Relaxed structures: Pbcm PbO(100) on I-42d CuInSe2(101)

3 cells of PbO(100) on 2 of CuInSe2(101), with [011] along [11-1]; the film is strained by +0.2% and −4.0% in the plane and +1.1% along its normal. The learned potential PET-MAD placed the film on the substrate, for up to three pairs of terminations. DFT then relaxed up to 6 Å on each side of the interface, with the rest of the substrate held and the rest of the film rigid, and the same atoms of each slab alone.

The interface (20 Cu, 20 In, 48 O, 48 Pb and 40 Se atoms), relaxed in r2SCAN+rVV10:
176
Lattice="-2.893 6.4874 0 -8.6791 -6.4874 0 0 0 64" pbc="T T F"
Se -7.294 -0.687 7.694
Se -1.508 -0.687 7.694
Se -9.864 -3.128 8.862
Se -6.971 3.359 8.862
In -8.242 1.174 9.07
In -2.456 1.174 9.07
In -5.763 -1.331 9.636
In -2.87 5.156 9.636
Se -10.252 0.78 10.597
Se -4.465 0.78 10.597
Cu -8.823 -3.772 10.919
Cu -5.93 2.715 10.919
Se -7.387 -1.92 11.632
Se -4.494 4.567 11.632
Cu -8.661 0.029 12.261
Cu -2.875 0.029 12.261
Se -7.245 1.921 12.788
Se -1.458 1.921 12.788
In -5.786 -2.544 13.583
In -2.893 3.944 13.583
Se -9.951 -0.599 14.23
Se -4.165 -0.599 14.23
In -8.679 -5.142 14.877
In -5.786 1.345 14.877
Se -7.233 -3.12 15.681
Se -4.34 3.367 15.681
Cu -8.679 -1.253 16.172
Cu -2.893 -1.253 16.172
Se -7.407 0.691 16.82
Se -1.621 0.691 16.82
Cu -5.786 -3.852 17.467
Cu -2.893 2.635 17.467
Se -10.126 -1.986 17.958
Se -4.34 -1.986 17.958
In -8.679 -6.451 18.762
In -5.786 0.037 18.762
Se -7.058 -4.506 19.409
Se -4.165 1.981 19.409
In -8.679 -2.562 20.056
In -5.786 3.925 20.056
Se -7.233 -0.54 20.86
Se -1.446 -0.54 20.86
Cu -8.679 1.327 21.351
Cu -2.893 1.327 21.351
Se -4.514 -3.216 21.998
Se -1.621 3.271 21.998
Cu -5.786 -1.272 22.646
Cu -2.893 5.216 22.646
Se -10.126 0.595 23.137
Se -4.34 0.595 23.137
In -8.679 -3.87 23.94
In -5.786 2.617 23.94
Se -7.058 -1.926 24.588
Se -4.165 4.561 24.588
In -8.679 0.018 25.235
In -2.893 0.018 25.235
Se -7.233 2.041 26.039
Se -1.446 2.041 26.039
Cu -5.786 -2.58 26.53
Cu -2.893 3.907 26.53
Se -10.3 -0.636 27.177
Se -4.514 -0.636 27.177
Cu -8.682 -5.183 27.824
Cu -5.754 1.326 27.791
Se -7.245 -3.315 28.297
Se -4.332 3.182 28.32
In -8.711 -1.331 29.134
In -2.915 -1.315 29.134
Se -7.128 0.689 29.663
Se -1.344 0.696 29.739
In -5.855 -3.879 30.443
In -3.007 2.607 30.512
Se -10.213 -1.8 31.244
Se -4.508 -1.719 31.186
Cu -8.358 -5.962 31.341
Cu -5.546 0.547 31.341
Cu -8.638 -3.235 32.068
Cu -5.877 3.377 32.121
Se -6.964 -4.647 32.621
Se -4.254 1.921 32.651
Pb -4.927 -3.097 35.57
Pb -9.741 -0.887 35.602
Pb -6.265 0.139 35.567
Pb -4.351 4.43 35.606
Pb -8.291 -4.157 35.684
Pb -2.906 1.199 35.67
O -6.899 -2.186 36.169
O -4.298 -0.77 36.174
O -0.152 -0.023 36.226
O -9.153 1.425 36.175
O -4.935 2.117 36.17
O -2.36 3.563 36.212
O -4.48 -3.286 37.738
O -6.716 0.336 37.732
O -9.294 -1.102 37.769
O -4.793 4.638 37.778
O -8.636 -3.998 37.876
O -2.56 1.053 37.869
Pb -8.706 1.232 38.343
Pb -5.382 2.303 38.34
Pb -7.301 -1.968 38.354
Pb -3.897 -0.983 38.357
Pb -0.571 0.142 38.406
Pb -1.955 3.398 38.397
Pb -8.23 -4.179 41.587
Pb -4.912 -3.088 41.584
Pb -9.733 -0.926 41.584
Pb -6.301 0.146 41.587
Pb -2.983 1.237 41.584
Pb -4.372 4.471 41.587
O -6.898 -2.195 42.162
O -4.32 -0.762 42.163
O -0.148 -0.032 42.162
O -9.142 1.4 42.163
O -4.97 2.13 42.162
O -2.391 3.563 42.163
O -8.661 -4.005 43.773
O -4.489 -3.276 43.77
O -9.31 -1.113 43.77
O -6.732 0.32 43.773
O -2.56 1.049 43.77
O -4.803 4.645 43.773
Pb -7.321 -2.002 44.346
Pb -3.893 -0.941 44.35
Pb -0.57 0.16 44.346
Pb -8.714 1.222 44.35
Pb -5.392 2.323 44.346
Pb -1.964 3.384 44.35
Pb -8.23 -4.179 47.566
Pb -4.912 -3.088 47.563
Pb -9.733 -0.926 47.563
Pb -6.301 0.146 47.566
Pb -2.983 1.237 47.563
Pb -4.372 4.471 47.566
O -6.898 -2.195 48.14
O -4.32 -0.762 48.142
O -0.148 -0.032 48.14
O -9.142 1.4 48.142
O -4.97 2.13 48.14
O -2.391 3.563 48.142
O -4.489 -3.276 49.749
O -9.31 -1.113 49.749
O -2.56 1.049 49.749
O -8.661 -4.005 49.752
O -6.732 0.32 49.752
O -4.803 4.645 49.752
Pb -7.321 -2.002 50.325
Pb -3.893 -0.941 50.328
Pb -0.57 0.16 50.325
Pb -8.714 1.222 50.328
Pb -5.392 2.323 50.325
Pb -1.964 3.384 50.328
Pb -8.223 -4.183 53.55
Pb -4.895 -3.082 53.55
Pb -9.717 -0.919 53.55
Pb -6.295 0.142 53.55
Pb -2.967 1.243 53.55
Pb -4.366 4.467 53.55
O -6.891 -2.199 54.119
O -4.307 -0.762 54.115
O -0.141 -0.036 54.119
O -9.129 1.401 54.115
O -4.963 2.126 54.119
O -2.379 3.563 54.115
O -8.643 -4.008 55.732
O -4.485 -3.277 55.732
O -9.307 -1.114 55.732
O -6.715 0.316 55.732
O -2.557 1.048 55.732
O -4.786 4.641 55.732
Pb -7.307 -2.002 56.299
Pb -3.886 -0.947 56.298
Pb -0.557 0.161 56.299
Pb -8.708 1.216 56.298
Pb -5.378 2.323 56.299
Pb -1.958 3.378 56.298

The strained slab of Pbcm PbO(100) alone (48 O and 48 Pb atoms), relaxed in r2SCAN+rVV10:
96
Lattice="-2.893 6.4874 0 -8.6791 -6.4874 0 0 0 34.56" pbc="T T F"
Pb -8.266 -4.169 6.933
Pb -4.95 -3.06 6.934
Pb -9.771 -0.898 6.934
Pb -6.337 0.156 6.934
Pb -3.021 1.264 6.934
Pb -4.408 4.481 6.934
O -6.944 -2.164 7.514
O -4.341 -0.735 7.514
O -0.192 -0.002 7.514
O -9.163 1.427 7.513
O -5.014 2.16 7.514
O -2.412 3.59 7.514
O -8.684 -3.976 9.103
O -4.528 -3.248 9.104
O -9.35 -1.086 9.104
O -6.755 0.349 9.104
O -2.599 1.077 9.104
O -4.826 4.674 9.104
Pb -7.359 -1.979 9.688
Pb -3.928 -0.926 9.687
Pb -0.609 0.184 9.687
Pb -8.749 1.237 9.687
Pb -5.431 2.346 9.687
Pb -1.999 3.399 9.687
Pb -8.284 -4.157 12.911
Pb -4.966 -3.066 12.908
Pb -9.788 -0.904 12.908
Pb -6.356 0.167 12.911
Pb -3.037 1.259 12.908
Pb -4.427 4.492 12.911
O -6.953 -2.173 13.485
O -4.375 -0.74 13.486
O -0.203 -0.01 13.485
O -9.196 1.422 13.486
O -5.024 2.152 13.485
O -2.446 3.585 13.486
O -8.715 -3.983 15.096
O -4.543 -3.254 15.094
O -9.365 -1.091 15.094
O -6.787 0.342 15.096
O -2.615 1.071 15.094
O -4.858 4.667 15.096
Pb -7.375 -1.98 15.67
Pb -3.947 -0.919 15.673
Pb -0.625 0.182 15.67
Pb -8.769 1.244 15.673
Pb -5.446 2.345 15.67
Pb -2.018 3.406 15.673
Pb -8.284 -4.157 18.889
Pb -4.966 -3.066 18.886
Pb -9.788 -0.904 18.886
Pb -6.356 0.167 18.889
Pb -3.037 1.259 18.886
Pb -4.427 4.492 18.889
O -6.953 -2.173 19.464
O -4.375 -0.74 19.465
O -0.203 -0.01 19.464
O -9.196 1.422 19.465
O -5.024 2.152 19.464
O -2.446 3.585 19.465
O -8.715 -3.983 21.075
O -4.543 -3.254 21.073
O -9.365 -1.091 21.073
O -6.787 0.342 21.075
O -2.615 1.071 21.073
O -4.858 4.667 21.075
Pb -7.375 -1.98 21.648
Pb -0.625 0.182 21.648
Pb -5.446 2.345 21.648
Pb -3.947 -0.919 21.652
Pb -8.769 1.244 21.652
Pb -2.018 3.406 21.652
Pb -8.278 -4.161 24.873
Pb -4.95 -3.06 24.873
Pb -9.771 -0.897 24.873
Pb -6.349 0.164 24.873
Pb -3.021 1.265 24.873
Pb -4.421 4.489 24.873
O -6.946 -2.177 25.442
O -4.362 -0.74 25.439
O -0.196 -0.014 25.442
O -9.184 1.423 25.439
O -5.017 2.148 25.442
O -2.433 3.585 25.439
O -8.698 -3.987 27.055
O -4.54 -3.255 27.055
O -9.361 -1.092 27.055
O -6.769 0.338 27.055
O -2.611 1.07 27.055
O -4.84 4.663 27.055
Pb -7.362 -1.98 27.622
Pb -3.941 -0.925 27.621
Pb -0.611 0.183 27.622
Pb -8.762 1.238 27.621
Pb -5.433 2.345 27.622
Pb -2.012 3.4 27.621

The interface (20 Cu, 20 In, 48 O, 48 Pb and 40 Se atoms), relaxed in r2SCAN+rVV10:
176
Lattice="-2.893 6.4874 0 -8.6791 -6.4874 0 0 0 64" pbc="T T F"
Se -7.071 -4.429 7.664
Se -4.178 2.059 7.664
Cu -8.678 -5.808 8.437
Cu -5.785 0.68 8.437
Cu -8.384 -3.112 9.032
Cu -5.491 3.376 9.032
Se -7.375 -0.758 9.211
Se -1.589 -0.758 9.211
In -8.797 1.386 9.855
In -3.01 1.387 9.855
Se -10.034 -3.203 10.67
Se -7.141 3.284 10.67
In -5.808 -1.179 11.259
In -2.915 5.309 11.259
Se -10.117 0.802 12.062
Se -4.331 0.802 12.062
Cu -8.679 -3.834 12.554
Cu -5.786 2.654 12.554
Se -7.407 -1.889 13.201
Se -4.514 4.598 13.201
Cu -8.679 0.055 13.848
Cu -2.893 0.055 13.848
Se -7.233 1.921 14.339
Se -1.446 1.921 14.339
In -5.786 -2.544 15.143
In -2.893 3.944 15.143
Se -9.951 -0.599 15.79
Se -4.165 -0.599 15.79
In -8.679 -5.142 16.438
In -5.786 1.345 16.438
Se -7.233 -3.12 17.241
Se -4.34 3.367 17.241
Cu -8.679 -1.253 17.732
Cu -2.893 -1.253 17.732
Se -7.407 0.691 18.38
Se -1.621 0.691 18.38
Cu -5.786 -3.852 19.027
Cu -2.893 2.635 19.027
Se -10.126 -1.986 19.518
Se -4.34 -1.986 19.518
In -8.679 -6.451 20.322
In -5.786 0.037 20.322
Se -7.058 -4.506 20.969
Se -4.165 1.981 20.969
In -8.679 -2.562 21.617
In -5.786 3.925 21.617
Se -7.233 -0.54 22.42
Se -1.446 -0.54 22.42
Cu -8.679 1.327 22.911
Cu -2.893 1.327 22.911
Se -4.514 -3.216 23.559
Se -1.621 3.271 23.559
Cu -5.786 -1.272 24.206
Cu -2.893 5.216 24.206
Se -10.126 0.595 24.697
Se -4.34 0.595 24.697
In -8.679 -3.87 25.501
In -5.786 2.617 25.501
Se -7.058 -1.926 26.148
Se -4.165 4.561 26.148
In -8.679 0.018 26.795
In -2.893 0.018 26.795
Se -1.442 2.031 27.606
Se -7.259 2.05 27.6
Cu -5.812 -2.559 28.145
Cu -2.891 3.907 28.101
Se -10.282 -0.636 28.734
Se -4.517 -0.6 28.734
Cu -8.787 -5.28 29.455
Cu -5.942 1.242 29.475
Se -7.352 -3.328 29.845
Se -4.493 3.194 29.755
In -8.677 -1.205 30.748
In -2.838 -1.139 30.692
In -5.311 -3.727 31.336
In -2.616 2.804 31.438
Se -6.953 0.555 31.533
Se -1.206 0.693 31.521
Se -10.409 -1.64 32.59
Se -4.268 -1.883 32.672
Pb -2.361 -0.314 35.598
Pb -10.456 0.737 35.615
Pb -7.164 1.917 35.631
Pb -3.688 2.926 35.585
Pb -9.02 -2.485 35.663
Pb -5.717 -1.357 35.682
O -6.272 -3.718 36.231
O -3.696 -2.27 36.215
O -8.473 -0.136 36.227
O -4.337 0.613 36.189
O -1.728 2.02 36.183
O -2.377 4.905 36.18
O -4.151 3.129 37.735
O -8.016 -5.547 37.78
O -1.919 -0.494 37.767
O -6.734 1.692 37.8
O -8.676 -2.645 37.876
O -6.073 -1.203 37.877
Pb -6.683 -3.544 38.411
Pb -8.072 -0.299 38.411
Pb -4.739 0.822 38.372
Pb -1.327 1.822 38.368
Pb -6.136 4.025 38.374
Pb -2.814 5.104 38.352
Pb -9.11 -2.442 41.6
Pb -5.678 -1.371 41.603
Pb -2.36 -0.28 41.6
Pb -10.5 0.791 41.603
Pb -7.182 1.882 41.6
Pb -3.749 2.954 41.603
O -6.275 -3.711 42.177
O -3.697 -2.279 42.179
O -8.519 -0.117 42.179
O -4.347 0.613 42.177
O -1.768 2.046 42.179
O -2.418 4.938 42.177
O -8.038 -5.522 43.788
O -8.687 -2.63 43.786
O -6.109 -1.197 43.788
O -1.937 -0.468 43.786
O -6.759 1.695 43.786
O -4.18 3.128 43.788
Pb -6.697 -3.519 44.362
Pb -8.091 -0.295 44.365
Pb -4.769 0.806 44.362
Pb -1.341 1.867 44.365
Pb -6.163 4.03 44.365
Pb -2.84 5.131 44.362
Pb -9.11 -2.442 47.578
Pb -5.678 -1.371 47.582
Pb -2.36 -0.28 47.578
Pb -10.5 0.791 47.582
Pb -7.182 1.882 47.578
Pb -3.749 2.954 47.582
O -6.275 -3.711 48.156
O -3.697 -2.279 48.157
O -8.519 -0.117 48.157
O -4.347 0.613 48.156
O -1.768 2.046 48.157
O -2.418 4.938 48.156
O -8.038 -5.522 49.767
O -8.687 -2.63 49.765
O -6.109 -1.197 49.767
O -1.937 -0.468 49.765
O -6.759 1.695 49.765
O -4.18 3.128 49.767
Pb -6.697 -3.519 50.341
Pb -8.091 -0.295 50.344
Pb -4.769 0.806 50.341
Pb -1.341 1.867 50.344
Pb -6.163 4.03 50.344
Pb -2.84 5.131 50.341
Pb -9.094 -2.436 53.566
Pb -5.672 -1.375 53.566
Pb -2.344 -0.274 53.566
Pb -10.494 0.787 53.566
Pb -7.165 1.889 53.566
Pb -3.743 2.95 53.566
O -6.268 -3.716 54.134
O -3.684 -2.279 54.131
O -8.506 -0.116 54.131
O -4.34 0.609 54.134
O -1.756 2.046 54.131
O -2.411 4.934 54.134
O -8.02 -5.525 55.748
O -8.684 -2.631 55.747
O -6.092 -1.201 55.748
O -1.933 -0.469 55.747
O -6.755 1.694 55.747
O -4.163 3.124 55.748
Pb -6.684 -3.519 56.315
Pb -8.085 -0.301 56.313
Pb -4.755 0.806 56.315
Pb -1.334 1.861 56.313
Pb -6.156 4.024 56.313
Pb -2.827 5.131 56.315
